Relaxed structures: Fd-3m Si(100) on R-3 BaSnF6(01-12)

8 cells of Si(100) on 3 of BaSnF6(01-12), with [011] along [2-1-10]; the film is strained by −4.7% and −4.7% in the plane and +4.1% along its normal. The learned potential PET-MAD placed the film on the substrate, for up to three pairs of terminations. DFT then relaxed up to 6 Å on each side of the interface, with the rest of the substrate held and the rest of the film rigid, and the same atoms of each slab alone.

The interface (Ba18F108H16Si136Sn18), relaxed in r2SCAN+rVV10:
296
Lattice="0 7.32 0 -14.6391 0 0 0 0 60.48" pbc="T T F"
F -11.325 6.936 7.813
F -6.445 6.936 7.813
F -1.565 6.936 7.813
F -14.407 1.645 8.806
F -9.527 1.645 8.806
F -4.647 1.645 8.806
F -13.96 5.898 9.077
F -9.081 5.898 9.077
F -4.201 5.898 9.077
Sn -10.412 7.311 9.458
Sn -5.532 7.311 9.458
Sn -0.653 7.311 9.458
Ba -12.803 3.636 9.757
Ba -7.923 3.636 9.757
Ba -3.043 3.636 9.757
F -11.925 1.141 10.125
F -7.045 1.141 10.125
F -2.166 1.141 10.125
F -11.436 5.864 10.441
F -6.557 5.864 10.441
F -1.677 5.864 10.441
F -10.444 3.308 11.012
F -5.565 3.308 11.012
F -0.685 3.308 11.012
F -14.555 0.346 11.285
F -9.675 0.346 11.285
F -4.796 0.346 11.285
F -13.695 5.145 11.979
F -8.815 5.145 11.979
F -3.935 5.145 11.979
F -13.1 2.564 12.31
F -8.221 2.564 12.31
F -3.341 2.564 12.31
Ba -12.19 7.314 12.729
Ba -7.311 7.314 12.729
Ba -2.431 7.314 12.729
Sn -9.775 3.664 12.849
Sn -4.896 3.664 12.849
Sn -0.016 3.664 12.849
F -11.355 4.735 13.331
F -6.475 4.735 13.331
F -1.595 4.735 13.331
F -10.713 2.158 13.7
F -5.834 2.158 13.7
F -0.954 2.158 13.7
F -9.83 6.905 14.183
F -4.95 6.905 14.183
F -0.071 6.905 14.183
F -13.963 4.075 14.641
F -9.083 4.075 14.641
F -4.203 4.075 14.641
F -13.08 1.502 15.124
F -8.2 1.502 15.124
F -3.32 1.502 15.124
F -12.457 6.233 15.483
F -7.577 6.233 15.483
F -2.697 6.233 15.483
Sn -14.031 0 15.997
Sn -9.151 0 15.997
Sn -4.272 0 15.997
Ba -11.591 3.66 15.997
Ba -6.712 3.66 15.997
Ba -1.832 3.66 15.997
F -10.725 1.087 16.51
F -5.846 1.087 16.51
F -0.966 1.087 16.51
F -10.103 5.818 16.869
F -5.223 5.818 16.869
F -0.343 5.818 16.869
F -14.099 3.245 17.352
F -9.22 3.245 17.352
F -4.34 3.245 17.352
F -13.352 0.415 17.81
F -8.472 0.415 17.81
F -3.593 0.415 17.81
F -12.469 5.162 18.293
F -7.589 5.162 18.293
F -2.71 5.162 18.293
F -11.846 2.573 18.652
F -6.967 2.573 18.652
F -2.087 2.573 18.652
Ba -10.981 0 19.166
Ba -6.101 0 19.166
Ba -1.221 0 19.166
Sn -13.42 3.66 19.166
Sn -8.541 3.66 19.166
Sn -3.661 3.66 19.166
F -10.115 4.747 19.679
F -5.235 4.747 19.679
F -0.355 4.747 19.679
F -14.372 2.158 20.038
F -9.492 2.158 20.038
F -4.612 2.158 20.038
F -13.489 6.905 20.521
F -8.609 6.905 20.521
F -3.729 6.905 20.521
F -12.742 4.075 20.979
F -7.862 4.075 20.979
F -2.982 4.075 20.979
F -11.83 1.506 21.476
F -6.981 1.528 21.505
F -2.118 1.498 21.493
F -6.362 6.233 21.838
F -1.503 6.235 21.844
F -11.21 6.256 21.824
Sn -12.793 0.006 22.31
Sn -7.925 0.01 22.324
Ba -0.626 3.664 22.292
Sn -3.079 7.315 22.324
Ba -10.319 3.684 22.395
Ba -5.611 3.679 22.614
F -14.372 1.083 22.775
F -9.449 1.144 22.865
F -4.595 1.151 22.859
F -13.718 5.815 23.155
F -8.887 5.841 23.169
F -4.072 5.86 23.216
F -12.911 3.242 23.658
F -3.206 3.353 23.909
F -2.38 0.346 24.14
F -12.15 0.406 24.143
F -7.204 0.351 24.129
F -7.889 3.425 24.144
F -1.17 5.028 24.597
F -11.288 5.119 24.635
F -0.764 2.566 24.861
F -10.673 2.579 24.994
Ba -9.823 0.022 25.437
Ba -0.035 0.035 25.376
F -5.806 2.61 25.437
F -6.269 5.22 25.393
Ba -4.859 0.152 25.485
Sn -12.274 3.624 25.475
Sn -2.246 3.671 25.605
F -8.998 4.995 26.015
Sn -7.432 3.682 26.119
F -13.509 4.965 26.14
F -3.168 5.302 26.113
F -2.877 1.98 26.32
F -13.134 2.082 26.284
F -8.268 1.825 26.397
F -11.32 3.768 27.325
F -0.992 3.803 27.31
F -4.373 3.638 27.546
Si -11.603 6.856 28.499
Si -0.607 6.898 28.625
Si -7.739 4.194 28.731
Si -4.192 6.807 28.664
Si -11.502 4.514 28.904
Si -0.637 4.545 28.897
Si -4.228 4.439 28.971
Si -7.862 6.497 29.306
Si -13.386 3.7 29.978
Si -9.648 3.682 30.003
Si -13.381 7.21 30.002
Si -9.877 7.27 30.018
Si -2.394 7.233 30.076
Si -5.914 7.291 30.131
Si -6.02 3.708 30.194
Si -2.382 3.743 30.164
Si -13.367 1.794 31.356
Si -9.711 1.811 31.408
Si -2.368 1.798 31.425
Si -6.034 1.814 31.506
Si -13.359 5.474 31.521
Si -9.661 5.463 31.522
Si -6.058 5.502 31.631
Si -2.362 5.532 31.619
Si -11.557 1.825 32.847
Si -7.894 1.808 32.877
Si -4.176 1.818 32.89
Si -0.532 1.814 32.856
Si -11.531 5.463 32.917
Si -7.89 5.481 32.97
Si -4.193 5.478 32.968
Si -0.516 5.47 32.958
Si -11.527 3.644 34.322
Si -7.867 3.644 34.322
Si -4.207 3.644 34.322
Si -0.547 3.644 34.322
Si -11.527 7.304 34.322
Si -7.867 7.304 34.322
Si -4.207 7.304 34.322
Si -0.547 7.304 34.322
Si -13.356 3.644 35.734
Si -9.697 3.644 35.734
Si -6.037 3.644 35.734
Si -2.377 3.644 35.734
Si -13.356 7.304 35.734
Si -9.697 7.304 35.734
Si -6.037 7.304 35.734
Si -2.377 7.304 35.734
Si -13.356 1.814 37.147
Si -9.697 1.814 37.147
Si -6.037 1.814 37.147
Si -2.377 1.814 37.147
Si -13.356 5.474 37.147
Si -9.697 5.474 37.147
Si -6.037 5.474 37.147
Si -2.377 5.474 37.147
Si -11.527 1.814 38.56
Si -7.867 1.814 38.56
Si -4.207 1.814 38.56
Si -0.547 1.814 38.56
Si -11.527 5.474 38.56
Si -7.867 5.474 38.56
Si -4.207 5.474 38.56
Si -0.547 5.474 38.56
Si -11.527 3.644 39.973
Si -7.867 3.644 39.973
Si -4.207 3.644 39.973
Si -0.547 3.644 39.973
Si -11.527 7.304 39.973
Si -7.867 7.304 39.973
Si -4.207 7.304 39.973
Si -0.547 7.304 39.973
Si -13.356 3.644 41.386
Si -9.697 3.644 41.386
Si -6.037 3.644 41.386
Si -2.377 3.644 41.386
Si -13.356 7.304 41.386
Si -9.697 7.304 41.386
Si -6.037 7.304 41.386
Si -2.377 7.304 41.386
Si -13.356 1.814 42.799
Si -9.697 1.814 42.799
Si -6.037 1.814 42.799
Si -2.377 1.814 42.799
Si -13.356 5.474 42.799
Si -9.697 5.474 42.799
Si -6.037 5.474 42.799
Si -2.377 5.474 42.799
Si -11.527 1.814 44.212
Si -7.867 1.814 44.212
Si -4.207 1.814 44.212
Si -0.547 1.814 44.212
Si -11.527 5.474 44.212
Si -7.867 5.474 44.212
Si -4.207 5.474 44.212
Si -0.547 5.474 44.212
Si -11.527 3.644 45.625
Si -7.867 3.644 45.625
Si -4.207 3.644 45.625
Si -0.547 3.644 45.625
Si -11.527 7.304 45.625
Si -7.867 7.304 45.625
Si -4.207 7.304 45.625
Si -0.547 7.304 45.625
Si -13.356 3.645 47.033
Si -9.696 3.645 47.033
Si -6.037 3.645 47.033
Si -2.377 3.645 47.033
Si -13.356 7.305 47.033
Si -9.696 7.305 47.033
Si -6.037 7.305 47.033
Si -2.377 7.305 47.033
Si -13.324 1.816 48.441
Si -9.665 1.816 48.441
Si -6.005 1.816 48.441
Si -2.345 1.816 48.441
Si -13.324 5.476 48.441
Si -9.665 5.476 48.441
Si -6.005 5.476 48.441
Si -2.345 5.476 48.441
Si -11.492 1.82 49.846
Si -7.832 1.82 49.846
Si -4.172 1.82 49.846
Si -0.512 1.82 49.846
Si -11.492 5.48 49.846
Si -7.832 5.48 49.846
Si -4.172 5.48 49.846
Si -0.512 5.48 49.846
Si -11.828 3.649 51.194
Si -8.168 3.649 51.194
Si -4.508 3.649 51.194
Si -0.848 3.649 51.194
Si -11.828 7.309 51.194
Si -8.168 7.309 51.194
Si -4.508 7.309 51.194
Si -0.848 7.309 51.194
H -13.306 3.651 51.358
H -9.646 3.651 51.358
H -5.986 3.651 51.358
H -2.326 3.651 51.358
H -13.306 7.311 51.358
H -9.646 7.311 51.358
H -5.986 7.311 51.358
H -2.326 7.311 51.358
H -11.351 3.648 52.597
H -7.691 3.648 52.597
H -4.032 3.648 52.597
H -0.372 3.648 52.597
H -11.351 7.308 52.597
H -7.691 7.308 52.597
H -4.032 7.308 52.597
H -0.372 7.308 52.597

The strained slab of Fd-3m Si(100) alone (H16Si136), relaxed in r2SCAN+rVV10:
152
Lattice="0 7.32 0 -14.6391 0 0 0 0 38.4" pbc="T T F"
Si -4.203 3.231 7.131
Si -11.525 0.311 7.206
Si -7.901 0.405 7.159
Si -0.509 0.405 7.159
Si -4.205 1.038 7.962
Si -11.523 2.477 7.98
Si -7.825 2.586 7.961
Si -0.582 2.587 7.96
Si -13.363 0.112 8.691
Si -9.687 0.112 8.69
Si -6.155 0.1 8.717
Si -2.255 0.099 8.716
Si -5.919 3.634 8.691
Si -2.488 3.633 8.693
Si -13.35 3.636 8.767
Si -9.696 3.636 8.767
Si -6.038 5.522 10.076
Si -2.372 5.521 10.076
Si -13.352 5.56 10.094
Si -9.695 5.56 10.093
Si -13.358 1.807 10.277
Si -9.693 1.806 10.277
Si -6.038 1.874 10.256
Si -2.373 1.873 10.255
Si -11.524 5.536 11.544
Si -7.861 5.529 11.539
Si -4.205 5.543 11.531
Si -0.548 5.529 11.539
Si -11.525 1.878 11.649
Si -7.861 1.879 11.648
Si -4.205 1.882 11.639
Si -0.55 1.879 11.648
Si -11.524 0.048 13.005
Si -7.864 0.048 13.005
Si -4.204 0.048 13.005
Si -0.544 0.048 13.005
Si -11.524 3.708 13.005
Si -7.864 3.708 13.005
Si -4.204 3.708 13.005
Si -0.544 3.708 13.005
Si -13.354 0.048 14.418
Si -9.694 0.048 14.418
Si -6.034 0.048 14.418
Si -2.374 0.048 14.418
Si -13.354 3.708 14.418
Si -9.694 3.708 14.418
Si -6.034 3.708 14.418
Si -2.374 3.708 14.418
Si -13.354 1.878 15.831
Si -9.694 1.878 15.831
Si -6.034 1.878 15.831
Si -2.374 1.878 15.831
Si -13.354 5.538 15.831
Si -9.694 5.538 15.831
Si -6.034 5.538 15.831
Si -2.374 5.538 15.831
Si -11.524 1.878 17.243
Si -7.864 1.878 17.243
Si -4.204 1.878 17.243
Si -0.544 1.878 17.243
Si -11.524 5.538 17.243
Si -7.864 5.538 17.243
Si -4.204 5.538 17.243
Si -0.544 5.538 17.243
Si -11.524 0.048 18.656
Si -7.864 0.048 18.656
Si -4.204 0.048 18.656
Si -0.544 0.048 18.656
Si -11.524 3.708 18.656
Si -7.864 3.708 18.656
Si -4.204 3.708 18.656
Si -0.544 3.708 18.656
Si -13.354 0.048 20.069
Si -9.694 0.048 20.069
Si -6.034 0.048 20.069
Si -2.374 0.048 20.069
Si -13.354 3.708 20.069
Si -9.694 3.708 20.069
Si -6.034 3.708 20.069
Si -2.374 3.708 20.069
Si -13.354 1.878 21.482
Si -9.694 1.878 21.482
Si -6.034 1.878 21.482
Si -2.374 1.878 21.482
Si -13.354 5.538 21.482
Si -9.694 5.538 21.482
Si -6.034 5.538 21.482
Si -2.374 5.538 21.482
Si -11.524 1.878 22.895
Si -7.864 1.878 22.895
Si -4.204 1.878 22.895
Si -0.544 1.878 22.895
Si -11.524 5.538 22.895
Si -7.864 5.538 22.895
Si -4.204 5.538 22.895
Si -0.544 5.538 22.895
Si -11.524 0.048 24.308
Si -7.864 0.048 24.308
Si -4.204 0.048 24.308
Si -0.544 0.048 24.308
Si -11.524 3.708 24.308
Si -7.864 3.708 24.308
Si -4.204 3.708 24.308
Si -0.544 3.708 24.308
Si -13.353 0.049 25.716
Si -9.694 0.049 25.716
Si -6.034 0.049 25.716
Si -2.374 0.049 25.716
Si -13.353 3.709 25.716
Si -9.694 3.709 25.716
Si -6.034 3.709 25.716
Si -2.374 3.709 25.716
Si -13.322 1.88 27.124
Si -9.662 1.88 27.124
Si -6.002 1.88 27.124
Si -2.342 1.88 27.124
Si -13.322 5.54 27.124
Si -9.662 5.54 27.124
Si -6.002 5.54 27.124
Si -2.342 5.54 27.124
Si -11.489 1.884 28.529
Si -7.829 1.884 28.529
Si -4.169 1.884 28.529
Si -0.51 1.884 28.529
Si -11.489 5.544 28.529
Si -7.829 5.544 28.529
Si -4.169 5.544 28.529
Si -0.51 5.544 28.529
Si -11.825 0.054 29.877
Si -8.165 0.054 29.877
Si -4.505 0.054 29.877
Si -0.845 0.054 29.877
Si -11.825 3.714 29.877
Si -8.165 3.714 29.877
Si -4.505 3.714 29.877
Si -0.845 3.714 29.877
H -13.303 0.056 30.041
H -9.643 0.056 30.041
H -5.983 0.056 30.041
H -2.324 0.056 30.041
H -13.303 3.716 30.041
H -9.643 3.716 30.041
H -5.983 3.716 30.041
H -2.324 3.716 30.041
H -11.348 0.052 31.28
H -7.689 0.052 31.28
H -4.029 0.052 31.28
H -0.369 0.052 31.28
H -11.348 3.712 31.28
H -7.689 3.712 31.28
H -4.029 3.712 31.28
H -0.369 3.712 31.28
